Relaxed surfaces of CePt3 (Pm-3m)

Miller indices refer to the conventional cell with roughly a = 4.2 Å. A slab's termination, or an adsorbate's site, needn't be the most stable one. Unless it was free, the lattice is the bulk crystal's, which may come from another functional.

A (111) slab (7 Ce and 21 Pt atoms), relaxed in r2SCAN:
28
Lattice="5.8639 0 0 2.932 5.0783 0 0 0 29.9437" pbc="T T F"
Ce 0 0 7.634
Pt 4.421 2.552 7.88
Pt 7.307 2.552 7.88
Pt 5.864 5.052 7.88
Pt 1.445 0.834 10.2
Pt 4.419 0.834 10.2
Pt 2.932 3.41 10.2
Ce 5.864 3.386 10.157
Ce 2.932 1.693 12.563
Pt 5.864 1.693 12.592
Pt 4.398 4.232 12.592
Pt 7.33 4.232 12.592
Ce 0 0 14.972
Pt 2.932 0 14.972
Pt 1.466 2.539 14.972
Pt 4.398 2.539 14.972
Pt 1.466 0.847 17.352
Pt 4.398 0.847 17.352
Pt 2.932 3.385 17.352
Ce 5.864 3.386 17.381
Pt 5.864 1.669 19.744
Pt 4.377 4.244 19.744
Pt 7.351 4.244 19.744
Ce 2.932 1.693 19.787
Pt 2.932 0.026 22.063
Pt 1.489 2.526 22.063
Pt 4.375 2.526 22.063
Ce 0 0 22.31

A (100) slab (4 Ce and 12 Pt atoms), relaxed in r2SCAN with the first 8 atoms held:
16
Lattice="4.1464 0 0 0 4.1464 0 0 0 30.0925" pbc="T T F"
Pt 2.073 0 11.936
Pt 0 2.073 11.936
Ce 0 0 14.01
Pt 2.073 2.073 14.01
Pt 2.073 0 16.083
Pt 0 2.073 16.083
Ce 0 0 18.156
Pt 2.073 2.073 18.156
Pt 2.073 0 7.91
Pt 0 2.073 7.91
Ce 0 0 9.785
Pt 2.073 2.073 9.888
Pt 2.073 0 20.214
Pt 0 2.073 20.214
Pt 2.073 2.073 22.129
Ce 0 0 22.436

A (211) slab (14 Ce and 42 Pt atoms), relaxed in r2SCAN:
56
Lattice="5.8639 0 0 0 14.3637 0 0 0 27.4294" pbc="T T F"
Pt 1.512 0.534 7.866
Pt 4.352 0.534 7.866
Ce 0 2.715 8.466
Ce 0 9.861 8.687
Pt 2.932 2.692 8.795
Pt 1.345 12.382 8.911
Pt 4.519 12.382 8.911
Pt 2.932 10.375 9.363
Pt 1.435 4.914 9.629
Pt 4.429 4.914 9.629
Ce 2.932 7.247 10.173
Pt 0 7.25 10.192
Ce 2.932 0.08 10.251
Pt 0 0.184 10.277
Pt 1.45 2.486 11.242
Pt 4.414 2.486 11.242
Pt 1.38 9.436 11.263
Pt 4.484 9.436 11.263
Ce 0 11.997 11.683
Pt 2.932 11.919 11.983
Ce 0 4.875 12.09
Pt 2.932 4.87 12.133
Pt 1.463 14.333 12.768
Pt 4.401 14.333 12.768
Pt 1.467 7.177 12.971
Pt 4.397 7.177 12.971
Pt 0 2.394 13.715
Ce 2.932 2.394 13.715
Pt 0 9.576 13.715
Ce 2.932 9.576 13.715
Pt 1.467 11.975 14.458
Pt 4.397 11.975 14.458
Pt 1.463 4.818 14.661
Pt 4.401 4.818 14.661
Ce 0 14.277 15.34
Pt 2.932 14.281 15.296
Pt 2.932 7.233 15.447
Ce 0 7.155 15.747
Pt 1.45 2.302 16.188
Pt 4.414 2.302 16.188
Pt 1.38 9.715 16.167
Pt 4.484 9.715 16.167
Pt 0 4.603 17.152
Ce 2.932 4.708 17.178
Pt 0 11.901 17.237
Ce 2.932 11.904 17.257
Pt 1.435 14.238 17.801
Pt 4.429 14.238 17.801
Pt 2.932 8.777 18.066
Pt 1.345 6.77 18.519
Pt 4.519 6.77 18.519
Pt 2.932 2.096 18.635
Ce 0 9.29 18.742
Ce 0 2.073 18.963
Pt 1.512 4.254 19.563
Pt 4.352 4.254 19.563

A (221) slab (16 Ce and 48 Pt atoms), relaxed in r2SCAN:
64
Lattice="5.8639 0 0 0 17.5918 0 0 0 26.6372" pbc="T T F"
Pt 1.425 1.201 8.021
Pt 4.439 1.201 8.021
Ce 0 7.664 8.436
Ce 2.932 16.502 8.388
Pt 0 16.418 8.635
Pt 2.932 7.661 8.718
Pt 1.434 5.399 9.248
Pt 4.43 5.399 9.248
Pt 1.47 14.172 9.298
Pt 4.394 14.172 9.298
Ce 2.932 2.942 9.646
Ce 0 11.772 9.67
Pt 0 2.98 9.854
Pt 2.932 11.769 9.923
Pt 1.421 9.367 10.325
Pt 4.442 9.367 10.325
Pt 1.485 0.473 10.65
Pt 4.379 0.473 10.65
Ce 2.932 6.829 11.276
Pt 0 6.931 11.268
Ce 0 15.606 11.31
Pt 2.932 15.635 11.34
Pt 1.478 4.375 11.939
Pt 4.386 4.375 11.939
Pt 1.447 13.184 11.985
Pt 4.417 13.184 11.985
Pt 0 10.734 12.481
Ce 2.932 10.747 12.533
Ce 0 1.974 12.614
Pt 2.932 1.983 12.593
Pt 1.468 8.315 13.295
Pt 4.396 8.315 13.295
Pt 1.468 17.095 13.342
Pt 4.396 17.095 13.342
Ce 0 5.844 14.023
Pt 2.932 5.835 14.045
Ce 2.932 14.664 14.104
Pt 0 14.676 14.156
Pt 1.478 3.444 14.698
Pt 4.386 3.444 14.698
Pt 1.447 12.226 14.653
Pt 4.417 12.226 14.653
Ce 0 9.805 15.327
Pt 2.932 9.775 15.297
Pt 0 0.888 15.37
Ce 2.932 0.99 15.362
Pt 1.485 7.346 15.987
Pt 4.379 7.346 15.987
Pt 1.421 16.044 16.312
Pt 4.442 16.044 16.312
Pt 2.932 13.641 16.715
Pt 0 4.838 16.783
Ce 2.932 4.876 16.991
Ce 0 13.639 16.967
Pt 1.47 11.238 17.34
Pt 4.394 11.238 17.34
Pt 1.434 2.419 17.39
Pt 4.43 2.419 17.39
Pt 2.932 0.158 17.92
Pt 0 8.992 18.002
Ce 0 0.155 18.201
Ce 2.932 8.909 18.249
Pt 1.425 6.617 18.616
Pt 4.439 6.617 18.616

A (211) slab (7 Ce and 21 Pt atoms), relaxed in r2SCAN with the first 12 atoms held:
28
Lattice="5.8639 0 0 0 7.1818 0 0 0 26.583" pbc="T T F"
Pt 1.466 2.394 11.176
Pt 4.398 2.394 11.176
Ce 0 4.788 12.022
Pt 2.932 4.788 12.022
Pt 1.466 0 12.868
Pt 4.398 0 12.868
Pt 0 2.394 13.715
Ce 2.932 2.394 13.715
Pt 1.466 4.788 14.561
Pt 4.398 4.788 14.561
Ce 0 0 15.407
Pt 2.932 0 15.407
Pt 1.475 0.122 8.019
Pt 4.389 0.122 8.019
Ce 0 2.451 8.464
Pt 2.932 2.441 8.701
Pt 1.436 4.742 9.471
Pt 4.428 4.742 9.471
Ce 2.932 7.18 10.317
Pt 0 7.148 10.384
Pt 1.431 2.467 16.208
Pt 4.433 2.467 16.208
Pt 0 4.734 17.188
Ce 2.932 4.734 17.362
Pt 1.389 7.121 17.837
Pt 4.475 7.121 17.837
Pt 2.932 2.152 18.513
Ce 0 2.352 18.801

A (221) slab (8 Ce and 24 Pt atoms), relaxed in r2SCAN with the first 12 atoms held:
32
Lattice="5.8639 0 0 2.932 8.7959 0 0 0 25.9461" pbc="T T F"
Ce 2.932 6.841 11.245
Pt 5.864 6.841 11.245
Pt 1.466 4.398 11.936
Pt 4.398 4.398 11.936
Pt 2.932 1.955 12.628
Ce 5.864 1.955 12.628
Pt 4.398 8.307 13.319
Pt 7.33 8.307 13.319
Pt 2.932 5.864 14.01
Ce 5.864 5.864 14.01
Pt 1.466 3.421 14.701
Pt 4.398 3.421 14.701
Pt 1.425 1.215 8.013
Pt 4.439 1.215 8.013
Ce 5.864 7.709 8.323
Pt 2.932 7.636 8.571
Pt 4.405 5.406 9.238
Pt 7.323 5.405 9.238
Ce 2.932 2.962 9.65
Pt 5.864 2.988 9.862
Pt 1.49 0.498 10.634
Pt 4.374 0.498 10.634
Pt 5.864 0.879 15.372
Ce 2.932 0.973 15.357
Pt 4.355 7.239 16.244
Pt 7.373 7.239 16.244
Pt 5.864 4.866 16.672
Ce 2.932 4.851 16.918
Pt 1.455 2.439 17.378
Pt 4.409 2.44 17.378
Pt 2.932 0.138 17.909
Ce 5.864 0.134 18.157

A (311) slab (9 Ce and 27 Pt atoms), relaxed in r2SCAN:
36
Lattice="5.8639 0 0 2.932 9.7243 0 0 0 25.5816" pbc="T T F"
Ce 5.864 0.085 7.777
Pt 1.527 4.958 8.023
Pt 4.338 4.958 8.023
Pt 2.933 0.223 8.151
Ce 5.864 7.135 8.791
Pt 2.932 7.234 8.904
Pt 1.398 2.31 9.005
Pt 4.466 2.31 9.005
Ce 2.932 4.48 10.324
Pt 5.864 4.466 10.343
Pt 4.363 9.221 10.325
Pt 7.365 9.221 10.325
Pt 2.932 1.748 11.501
Ce 5.864 1.781 11.472
Pt 4.419 6.645 11.563
Pt 7.309 6.645 11.563
Pt 1.466 3.978 12.791
Pt 4.398 3.978 12.791
Pt 2.932 8.84 12.791
Ce 5.864 8.84 12.791
Pt 1.487 1.311 14.018
Pt 4.377 1.311 14.019
Ce 2.932 6.175 14.11
Pt 5.864 6.208 14.081
Pt 2.932 3.491 15.238
Ce 5.864 3.477 15.257
Pt 4.363 8.46 15.257
Pt 7.365 8.459 15.257
Pt 4.33 5.646 16.577
Pt 7.398 5.646 16.577
Pt 5.864 0.722 16.677
Ce 2.932 0.821 16.79
Pt 5.863 7.733 17.43
Pt 1.405 2.998 17.558
Pt 4.458 2.998 17.558
Ce 2.932 7.871 17.804

A (210) slab (14 Ce and 42 Pt atoms), relaxed in r2SCAN:
56
Lattice="8.2929 0 0 0 9.2717 0 0 0 28.5604" pbc="T T F"
Pt 0.009 2.913 8.137
Pt 2.118 7.605 8.314
Ce 0.069 5.641 8.609
Ce 4.063 5.574 8.626
Pt 1.955 1.048 8.88
Pt 6.311 1.102 8.916
Pt 6.129 3.898 9.464
Pt 2.131 3.827 9.592
Pt 8.175 8.334 9.716
Pt 4.341 8.379 9.653
Ce 4.148 1.881 10.372
Pt 6.227 6.481 10.432
Ce 8.278 1.901 10.657
Pt 2.062 6.421 10.69
Pt 4.181 4.619 11.438
Pt 8.242 4.682 11.507
Pt 2.089 9.26 11.54
Pt 6.211 9.263 11.557
Pt 2.109 2.784 12.423
Ce 4.166 7.426 12.369
Ce 8.268 7.423 12.427
Pt 6.18 2.79 12.452
Pt 4.144 0.948 13.324
Pt 8.291 0.927 13.402
Pt 2.082 5.565 13.351
Pt 6.2 5.563 13.357
Ce 4.143 3.703 14.287
Ce 8.289 3.714 14.274
Pt 2.071 8.346 14.262
Pt 6.217 8.343 14.298
Pt 2.054 1.854 15.203
Pt 6.229 1.852 15.209
Pt 4.145 6.491 15.159
Pt 8.291 6.47 15.236
Pt 2.034 4.627 16.108
Pt 6.255 4.633 16.138
Ce 4.121 9.266 16.134
Ce 0.019 9.263 16.191
Pt 2.064 7.426 17.003
Pt 6.236 7.429 17.02
Pt 4.096 2.736 17.053
Pt 0.034 2.799 17.122
Pt 6.209 0.996 17.87
Ce 4.132 5.516 17.903
Pt 2.08 0.936 18.129
Ce 0.002 5.537 18.188
Pt 4.029 8.355 18.844
Pt 0.195 8.31 18.908
Pt 6.277 3.59 18.968
Pt 1.983 3.52 19.097
Pt 2.165 6.315 19.644
Pt 6.102 6.369 19.68
Ce 8.209 1.843 19.935
Ce 4.216 1.777 19.952
Pt 6.264 9.085 20.247
Pt 4.156 4.504 20.423

A (310) slab (16 Ce and 48 Pt atoms), relaxed in r2SCAN:
64
Lattice="8.2929 0 0 0 13.1122 0 0 0 26.0698" pbc="T T F"
Ce 0 0.029 7.959
Pt 0 6.56 8.141
Pt 1.935 4.649 8.688
Pt 6.358 4.649 8.688
Pt 1.986 11.315 8.728
Pt 6.307 11.315 8.728
Ce 4.146 9.249 8.906
Ce 0 9.254 8.855
Pt 0 2.562 9.141
Pt 4.146 2.675 9.257
Pt 2.137 7.389 9.646
Pt 6.156 7.389 9.646
Pt 2.129 0.782 9.706
Pt 6.164 0.782 9.706
Ce 4.146 5.296 10.179
Pt 4.146 11.901 10.341
Ce 0 5.299 10.547
Pt 0 11.753 10.592
Pt 2.08 3.286 11.126
Pt 6.213 3.286 11.126
Pt 2.064 9.798 11.051
Pt 6.229 9.798 11.051
Pt 4.146 7.862 11.604
Ce 0 1.3 11.666
Ce 4.146 1.325 11.742
Pt 0 7.942 11.747
Pt 2.13 5.929 12.386
Pt 6.163 5.929 12.386
Pt 2.048 12.442 12.418
Pt 6.245 12.442 12.418
Ce 4.146 10.513 12.904
Pt 4.146 3.992 12.983
Pt 0 3.875 13.087
Ce 0 10.466 13.166
Pt 2.016 1.938 13.684
Pt 6.277 1.938 13.684
Pt 2.098 8.538 13.652
Pt 6.195 8.538 13.652
Ce 0 6.542 14.328
Pt 4.146 13.038 14.323
Ce 4.146 6.568 14.404
Pt 0 0.005 14.466
Pt 2.067 4.581 14.944
Pt 6.226 4.581 14.944
Pt 2.083 11.181 15.019
Pt 6.21 11.181 15.019
Ce 4.146 2.568 15.522
Pt 4.146 9.227 15.478
Pt 0 9.079 15.729
Ce 0 2.571 15.89
Pt 2.009 0.478 16.424
Pt 6.284 0.478 16.424
Pt 2.018 7.085 16.363
Pt 6.275 7.085 16.363
Pt 0 5.193 16.812
Pt 4.146 5.305 16.928
Ce 0 11.73 17.164
Ce 4.146 11.726 17.215
Pt 2.16 9.665 17.342
Pt 6.133 9.665 17.342
Pt 2.211 3.218 17.382
Pt 6.082 3.218 17.382
Pt 4.146 1.307 17.928
Ce 4.146 7.838 18.111

A (110) slab (10 Ce and 30 Pt atoms), relaxed in r2SCAN:
40
Lattice="5.8639 0 0 0 8.2929 0 0 0 30.2399" pbc="T T F"
Pt 1.504 6.22 8.064
Pt 4.36 6.22 8.064
Ce 0 4.156 9.134
Ce 0 8.283 9.134
Pt 2.932 0.017 9.423
Pt 2.932 4.129 9.423
Pt 1.425 2.073 10.582
Pt 4.439 2.073 10.582
Pt 1.431 6.22 10.822
Pt 4.433 6.22 10.822
Ce 2.932 0.027 12.188
Pt 0 0.059 12.155
Pt 0 4.087 12.155
Ce 2.932 4.12 12.188
Pt 1.459 6.22 13.649
Pt 4.405 6.22 13.649
Pt 1.467 2.073 13.677
Pt 4.397 2.073 13.677
Ce 0 0 15.12
Pt 2.932 0 15.12
Ce 0 4.146 15.12
Pt 2.932 4.146 15.12
Pt 1.459 2.073 16.591
Pt 4.405 2.073 16.591
Pt 1.467 6.22 16.563
Pt 4.397 6.22 16.563
Pt 0 4.206 18.085
Ce 2.932 4.173 18.052
Pt 0 8.234 18.085
Ce 2.932 8.266 18.052
Pt 1.431 2.073 19.418
Pt 4.433 2.073 19.418
Pt 1.425 6.22 19.658
Pt 4.439 6.22 19.658
Pt 2.932 4.164 20.817
Pt 2.932 8.276 20.817
Ce 0 0.009 21.106
Ce 0 4.137 21.106
Pt 1.504 2.073 22.176
Pt 4.36 2.073 22.176

A (320) slab (18 Ce and 54 Pt atoms), relaxed in r2SCAN:
72
Lattice="8.2929 0 0 0 14.9502 0 0 0 25.9301" pbc="T T F"
Ce 8.24 14.854 7.93
Pt 2.089 11.104 8.001
Pt 6.226 10.719 8.454
Pt 4.182 2.83 8.642
Pt 8.24 2.759 8.563
Ce 0.026 5.849 8.853
Ce 4.132 5.768 8.867
Pt 6.312 13.352 9.044
Pt 1.996 13.522 9.012
Pt 4.748 8.509 9.225
Pt 7.727 8.524 9.249
Pt 2.093 8.733 9.213
Pt 6.187 1.113 9.474
Pt 2.085 1.205 9.455
Pt 2.026 4.035 9.8
Pt 6.255 4.104 9.866
Ce 0.12 11.481 9.932
Ce 4.042 11.499 9.871
Pt 6.226 6.75 10.644
Pt 2.078 6.594 10.703
Pt 4.141 14.41 10.674
Pt 0 14.365 10.868
Ce 4.138 2.281 11.248
Ce 8.291 2.251 11.218
Pt 6.225 9.846 11.261
Pt 2.067 9.982 11.468
Pt 4.191 5.111 11.776
Pt 8.256 5.107 11.759
Pt 6.192 12.665 11.805
Pt 2.095 12.72 11.902
Ce 4.102 8.082 12.178
Ce 0.037 8.058 12.277
Pt 6.21 0.568 12.429
Pt 2.076 0.572 12.459
Pt 2.072 3.474 12.944
Pt 4.148 10.928 12.941
Pt 6.219 3.426 12.987
Pt 0.002 10.922 12.989
Pt 2.064 6.332 13.501
Pt 6.223 6.328 13.471
Ce 4.183 13.793 13.653
Ce 8.249 13.768 13.752
Pt 6.241 9.13 14.028
Pt 2.045 9.186 14.125
Pt 0.044 1.789 14.154
Pt 4.11 1.793 14.172
Pt 6.213 11.868 14.462
Ce 4.145 4.649 14.712
Ce 8.285 4.619 14.682
Pt 2.079 12.005 14.669
Pt 4.146 7.486 15.062
Pt 6.224 0.306 15.228
Pt 2.079 0.15 15.286
Pt 8.288 7.44 15.256
Ce 4.266 10.369 15.998
Pt 2.108 2.796 16.064
Pt 6.173 2.865 16.13
Ce 8.189 10.351 16.059
Pt 6.232 5.695 16.475
Pt 2.04 5.787 16.456
Pt 6.24 13.117 16.717
Pt 0.602 13.341 16.705
Pt 3.581 13.326 16.681
Pt 6.143 8.328 16.918
Pt 2.165 8.498 16.886
Ce 4.172 1.051 17.077
Ce 8.278 1.132 17.063
Pt 0.035 4.07 17.288
Pt 4.094 4.141 17.367
Pt 2.079 11.131 17.476
Pt 6.236 10.746 17.929
Ce 4.094 6.996 18.001
